Relaxed structures from a DFT study of Ir on Pt's site beside a vacancy of Se in free-standing monolayer 1T-PtSe2

They can include metastable forms and reference structures, such as a clean host or a free molecule. Learned potentials proposed many of the starting structures, and made any amorphous part.

A slab (IrPt24Se49, charge -1), relaxed in HSE06:
74
Lattice="18.4601 0 0 -9.23 15.9869 0 0 0 19" pbc="T T F"
Se 1.832 1.062 8.144
Se 16.628 1.062 8.144
Se 0 4.251 8.14
Se 5.542 1.08 8.192
Se 9.23 1.086 8.215
Se 12.918 1.08 8.192
Se 3.708 4.272 8.178
Se 7.392 4.269 8.246
Se 11.068 4.269 8.246
Se 14.753 4.272 8.178
Se -1.856 7.457 8.177
Se 1.857 7.457 8.177
Se 5.55 7.459 8.235
Se 12.911 7.459 8.234
Se -3.707 10.655 8.205
Se 0 10.659 8.186
Se 3.707 10.655 8.206
Se 7.392 10.657 8.246
Se 11.068 10.657 8.246
Se -5.554 13.855 8.201
Se -1.851 13.864 8.196
Se 1.851 13.864 8.196
Se 5.554 13.855 8.201
Se 9.23 7.463 8.269
Se 9.23 13.919 8.264
Ir -0.001 0.05 9.405
Pt -1.782 3.173 9.413
Pt 1.782 3.173 9.414
Pt 3.675 0.013 9.47
Pt 7.379 0.006 9.503
Pt 11.081 0.006 9.503
Pt 14.785 0.013 9.47
Pt 5.501 3.195 9.514
Pt 9.23 3.196 9.549
Pt 12.959 3.195 9.514
Pt -3.673 6.372 9.503
Pt 0 6.381 9.454
Pt 3.673 6.372 9.503
Pt -5.535 9.594 9.535
Pt -1.846 9.588 9.488
Pt 1.846 9.588 9.488
Pt 5.535 9.594 9.535
Pt -7.396 12.82 9.526
Pt -3.699 12.796 9.498
Pt 0 12.792 9.49
Pt 3.699 12.796 9.498
Pt 7.396 12.82 9.527
Pt 7.377 6.392 9.558
Pt 11.083 6.392 9.558
Pt 9.23 9.604 9.563
Se 3.603 2.128 10.771
Se 7.359 2.126 10.82
Se 11.102 2.126 10.82
Se 14.857 2.128 10.771
Se -1.8 5.279 10.767
Se 1.8 5.279 10.767
Se 5.506 5.318 10.83
Se 12.954 5.318 10.83
Se -3.671 8.511 10.805
Se 0 8.513 10.778
Se 3.671 8.511 10.806
Se -5.531 11.738 10.818
Se -1.844 11.722 10.79
Se 1.844 11.722 10.79
Se 5.531 11.738 10.818
Se 9.23 11.757 10.844
Se -3.698 14.927 10.796
Se 0 14.919 10.801
Se 3.699 14.927 10.796
Se -7.417 15.003 10.773
Se 7.417 15.002 10.773
Se 9.23 5.325 10.86
Se 7.373 8.532 10.855
Se 11.087 8.532 10.855

A slab (IrPt24Se49, charge -2, net moment 1 μB), relaxed in HSE06:
74
Lattice="18.4601 0 0 -9.23 15.9869 0 0 0 19" pbc="T T F"
Se 3.853 4.347 8.107
Se 14.608 4.346 8.108
Se 1.831 1.05 8.197
Se 5.548 1.078 8.215
Se 9.23 1.091 8.236
Se 12.913 1.077 8.216
Se 16.629 1.05 8.197
Se 0 4.208 8.198
Se -1.861 7.447 8.198
Se 1.861 7.447 8.198
Se 0 10.648 8.2
Se -3.713 10.65 8.233
Se 3.714 10.65 8.234
Se -5.556 13.847 8.239
Se 5.556 13.848 8.239
Se -1.852 13.857 8.212
Se 1.852 13.857 8.212
Se 7.411 4.281 8.26
Se 11.05 4.281 8.26
Se 5.565 7.481 8.258
Se 9.23 7.479 8.295
Se 12.895 7.48 8.257
Se 7.395 10.66 8.287
Se 11.065 10.66 8.286
Se 9.23 13.906 8.31
Ir 0 0.023 9.451
Pt 3.686 0.012 9.505
Pt 7.383 0.001 9.522
Pt 11.077 0.001 9.522
Pt 14.775 0.012 9.505
Pt -1.806 3.155 9.456
Pt 1.806 3.154 9.456
Pt 5.531 3.2 9.523
Pt 12.929 3.2 9.523
Pt 0 6.362 9.473
Pt 3.691 6.378 9.513
Pt 14.77 6.378 9.513
Pt -1.845 9.579 9.507
Pt 1.845 9.579 9.507
Pt -3.695 12.791 9.527
Pt 0 12.784 9.506
Pt 3.695 12.791 9.527
Pt 9.23 3.198 9.573
Pt 7.383 6.399 9.578
Pt 11.078 6.399 9.578
Pt -5.537 9.599 9.573
Pt 5.537 9.599 9.573
Pt 9.23 9.608 9.603
Pt -7.392 12.818 9.573
Pt 7.392 12.818 9.574
Se 3.641 2.143 10.775
Se 14.82 2.143 10.775
Se -1.826 5.269 10.758
Se 1.826 5.269 10.758
Se 5.516 5.318 10.839
Se 12.944 5.318 10.839
Se -3.665 8.515 10.838
Se 0 8.507 10.794
Se 3.665 8.515 10.838
Se -1.837 11.715 10.811
Se 1.837 11.715 10.811
Se -3.681 14.92 10.826
Se 0 14.908 10.818
Se 3.681 14.92 10.827
Se -7.403 15.001 10.817
Se 7.403 15.001 10.817
Se 7.364 2.109 10.855
Se 11.096 2.109 10.855
Se 9.23 5.323 10.883
Se 7.372 8.533 10.891
Se 11.088 8.533 10.891
Se -5.52 11.745 10.864
Se 5.52 11.745 10.865
Se 9.23 11.758 10.893

A slab (IrPt24Se49, charge +1), relaxed in rev-vdW-DF2:
74
Lattice="18.5935 0 0 -9.2967 16.1024 0 0 0 19" pbc="T T F"
Se 1.894 1.086 8.136
Se 16.701 1.086 8.139
Se 0 4.304 8.137
Se 5.598 1.071 8.175
Se 9.297 1.068 8.213
Se 12.996 1.072 8.176
Se 3.735 4.301 8.181
Se 7.445 4.293 8.188
Se 11.149 4.293 8.189
Se 14.858 4.302 8.183
Se -1.859 7.519 8.17
Se 1.858 7.518 8.169
Se 5.579 7.511 8.18
Se 9.297 7.511 8.182
Se 13.015 7.511 8.18
Se -3.716 10.74 8.191
Se 0 10.742 8.199
Se 3.716 10.739 8.19
Se 7.432 10.73 8.174
Se 11.162 10.729 8.174
Se -5.567 13.96 8.164
Se -1.855 13.959 8.207
Se 1.855 13.959 8.207
Se 5.567 13.961 8.164
Se 9.297 13.987 8.17
Ir 0.001 0.053 9.25
Pt -1.852 3.221 9.395
Pt 1.851 3.221 9.394
Pt 3.728 0.002 9.482
Pt 7.435 0.001 9.531
Pt 11.158 0.001 9.531
Pt 14.866 0.002 9.483
Pt 5.568 3.227 9.497
Pt 9.297 3.217 9.529
Pt 13.025 3.227 9.499
Pt 0 6.442 9.484
Pt 3.715 6.426 9.495
Pt 7.436 6.441 9.511
Pt 11.158 6.441 9.511
Pt 14.878 6.427 9.497
Pt -5.575 9.662 9.512
Pt -1.86 9.66 9.513
Pt 1.86 9.659 9.512
Pt 5.574 9.661 9.511
Pt 9.297 9.667 9.502
Pt -3.724 12.885 9.516
Pt 0 12.882 9.533
Pt 3.725 12.884 9.516
Pt 7.449 12.893 9.471
Pt 11.145 12.893 9.472
Se -7.523 15.102 10.725
Se 7.524 15.102 10.724
Se 3.657 2.157 10.787
Se 7.415 2.16 10.838
Se 11.178 2.16 10.839
Se 14.937 2.157 10.788
Se -1.831 5.318 10.798
Se 1.831 5.318 10.798
Se 5.574 5.369 10.843
Se 9.296 5.376 10.842
Se 13.019 5.369 10.844
Se -3.716 8.566 10.825
Se 0 8.574 10.832
Se 3.716 8.565 10.823
Se 7.44 8.59 10.831
Se 11.153 8.59 10.831
Se -5.598 11.818 10.82
Se -1.868 11.802 10.848
Se 1.868 11.802 10.847
Se 5.599 11.818 10.819
Se 9.297 11.823 10.811
Se -3.732 15.029 10.845
Se 3.732 15.028 10.845
Se 0 15.03 10.864

A slab (IrPt24Se49, net moment 1 μB), relaxed in rev-vdW-DF2:
74
Lattice="18.5935 0 0 -9.2967 16.1024 0 0 0 19" pbc="T T F"
Se 0.001 4.283 8.143
Se 1.857 1.073 8.152
Se 5.585 1.077 8.177
Se 9.296 1.081 8.197
Se 13.008 1.077 8.175
Se 16.737 1.072 8.15
Se 3.725 4.293 8.178
Se 7.442 4.296 8.202
Se 11.151 4.296 8.202
Se 14.869 4.293 8.176
Se -1.861 7.51 8.161
Se 1.861 7.51 8.162
Se 5.582 7.512 8.194
Se 9.297 7.518 8.21
Se 13.012 7.512 8.193
Se -3.725 10.736 8.185
Se 0 10.737 8.179
Se 3.725 10.736 8.184
Se 7.44 10.741 8.204
Se 11.154 10.741 8.204
Se -5.584 13.963 8.182
Se -1.861 13.962 8.19
Se 1.86 13.961 8.189
Se 5.585 13.963 8.181
Se 9.297 14.022 8.232
Ir 0.001 0.054 9.391
Pt -1.826 3.204 9.426
Pt 1.824 3.203 9.429
Pt 3.714 0.009 9.491
Pt 7.435 0.003 9.516
Pt 11.158 0.003 9.515
Pt 14.88 0.009 9.489
Pt 5.554 3.222 9.507
Pt 9.297 3.219 9.534
Pt 13.039 3.222 9.505
Pt -3.707 6.418 9.496
Pt 0 6.432 9.475
Pt 3.706 6.417 9.498
Pt 7.433 6.441 9.53
Pt 11.16 6.441 9.529
Pt -5.575 9.663 9.522
Pt -1.859 9.656 9.498
Pt 1.859 9.656 9.498
Pt 5.575 9.663 9.522
Pt 9.297 9.673 9.534
Pt -7.45 12.907 9.513
Pt -3.725 12.887 9.508
Pt 0 12.882 9.51
Pt 3.725 12.887 9.507
Pt 7.451 12.908 9.513
Se 3.649 2.151 10.805
Se 7.416 2.152 10.837
Se 11.179 2.152 10.836
Se 14.945 2.151 10.803
Se -1.823 5.323 10.806
Se 1.823 5.323 10.808
Se 5.563 5.364 10.846
Se 13.031 5.364 10.845
Se -3.708 8.565 10.821
Se 0 8.576 10.815
Se 3.707 8.566 10.822
Se -5.583 11.817 10.833
Se -1.862 11.802 10.828
Se 1.862 11.802 10.827
Se 5.583 11.818 10.833
Se -3.722 15.03 10.837
Se 0 15.028 10.841
Se 3.723 15.031 10.836
Se -7.487 15.105 10.791
Se 7.487 15.106 10.79
Se 9.297 5.372 10.857
Se 7.434 8.591 10.852
Se 11.16 8.591 10.852
Se 9.297 11.831 10.851

A slab (IrPt24Se49, charge -1), relaxed in rev-vdW-DF2:
74
Lattice="18.5935 0 0 -9.2967 16.1024 0 0 0 19" pbc="T T F"
Se 1.843 1.072 8.12
Se 16.751 1.071 8.117
Se 0.002 4.276 8.124
Se 5.583 1.086 8.17
Se 9.296 1.093 8.194
Se 13.01 1.086 8.167
Se 3.734 4.303 8.157
Se 7.448 4.301 8.223
Se 11.145 4.301 8.222
Se 14.86 4.302 8.156
Se -1.866 7.508 8.158
Se 1.867 7.508 8.159
Se 5.588 7.516 8.215
Se 9.297 7.52 8.248
Se 13.005 7.516 8.214
Se -3.733 10.732 8.187
Se 0 10.734 8.169
Se 3.733 10.731 8.187
Se 7.444 10.735 8.227
Se 11.149 10.736 8.227
Se -5.593 13.958 8.178
Se -1.864 13.963 8.177
Se 1.863 13.963 8.176
Se 5.592 13.957 8.176
Se 9.297 14.026 8.237
Ir 0 0.068 9.39
Pt -1.794 3.188 9.415
Pt 1.793 3.187 9.419
Pt 3.703 0.015 9.469
Pt 7.433 0.006 9.505
Pt 11.16 0.006 9.503
Pt 14.891 0.015 9.466
Pt 5.54 3.218 9.513
Pt 13.053 3.218 9.51
Pt -3.698 6.413 9.504
Pt 0 6.425 9.46
Pt 3.698 6.413 9.506
Pt -5.575 9.665 9.54
Pt -1.859 9.655 9.493
Pt 1.859 9.655 9.493
Pt 5.575 9.664 9.541
Pt -7.452 12.919 9.526
Pt -3.726 12.889 9.501
Pt 0 12.883 9.495
Pt 3.726 12.889 9.5
Pt 7.452 12.919 9.526
Pt 9.297 3.22 9.55
Pt 7.43 6.439 9.559
Pt 11.164 6.439 9.558
Pt 9.297 9.677 9.566
Se 3.628 2.144 10.795
Se 7.411 2.142 10.844
Se 11.183 2.142 10.842
Se 14.965 2.144 10.792
Se -1.813 5.311 10.795
Se 1.813 5.312 10.797
Se -3.698 8.568 10.831
Se -0.001 8.573 10.806
Se 3.698 8.568 10.832
Se -5.574 11.827 10.843
Se -1.859 11.806 10.818
Se 1.859 11.806 10.817
Se 5.574 11.827 10.843
Se -3.725 15.035 10.822
Se 0.001 15.027 10.827
Se 3.725 15.036 10.82
Se -7.482 15.127 10.791
Se 7.481 15.127 10.79
Se 5.547 5.355 10.854
Se 9.297 5.365 10.883
Se 13.047 5.354 10.852
Se 7.428 8.595 10.881
Se 11.166 8.594 10.88
Se 9.296 11.848 10.868

A slab (IrPt24Se49, charge -2, net moment 1 μB), relaxed in rev-vdW-DF2:
74
Lattice="18.5935 0 0 -9.2967 16.1024 0 0 0 19" pbc="T T F"
Se 3.849 4.359 8.098
Se 14.747 4.357 8.1
Se 1.843 1.065 8.153
Se 5.588 1.084 8.187
Se 9.297 1.099 8.212
Se 13.005 1.084 8.186
Se 16.751 1.065 8.153
Se -0.001 4.244 8.154
Se 7.453 4.313 8.227
Se 11.14 4.313 8.227
Se -1.871 7.501 8.17
Se 1.871 7.502 8.169
Se 5.599 7.53 8.227
Se 12.994 7.53 8.228
Se -3.737 10.729 8.206
Se 0 10.728 8.178
Se 3.738 10.729 8.206
Se -5.593 13.952 8.205
Se -1.863 13.958 8.189
Se 1.863 13.958 8.188
Se 5.593 13.953 8.205
Se 9.297 7.531 8.263
Se 7.445 10.738 8.252
Se 11.149 10.739 8.253
Se 9.297 14.017 8.268
Ir 0 0.048 9.42
Pt -1.812 3.175 9.441
Pt 1.81 3.174 9.441
Pt 3.71 0.014 9.493
Pt 7.436 0.003 9.52
Pt 11.157 0.003 9.519
Pt 14.883 0.014 9.492
Pt 5.562 3.221 9.519
Pt 13.031 3.221 9.519
Pt 0 6.409 9.467
Pt 3.709 6.417 9.509
Pt 14.885 6.416 9.51
Pt -1.859 9.648 9.504
Pt 1.859 9.648 9.504
Pt -3.723 12.886 9.522
Pt 0 12.878 9.507
Pt 3.723 12.886 9.521
Pt 9.297 3.222 9.565
Pt 7.434 6.445 9.57
Pt 11.16 6.445 9.57
Pt -5.576 9.669 9.566
Pt 5.576 9.669 9.566
Pt 9.297 9.681 9.591
Pt -7.449 12.919 9.56
Pt 7.448 12.919 9.559
Se 3.651 2.157 10.792
Se 14.942 2.157 10.793
Se -1.83 5.298 10.78
Se 1.831 5.298 10.779
Se 0 8.565 10.814
Se -1.854 11.8 10.832
Se 1.854 11.8 10.832
Se -3.713 15.031 10.845
Se 0 15.02 10.841
Se 3.713 15.031 10.844
Se -7.474 15.13 10.82
Se 7.473 15.129 10.82
Se 7.406 2.13 10.871
Se 11.186 2.129 10.871
Se 5.553 5.355 10.857
Se 9.297 5.362 10.894
Se 13.041 5.355 10.857
Se -3.693 8.568 10.851
Se 3.693 8.568 10.851
Se 7.427 8.596 10.902
Se 11.166 8.596 10.902
Se -5.565 11.835 10.879
Se 5.565 11.835 10.879
Se 9.296 11.849 10.901
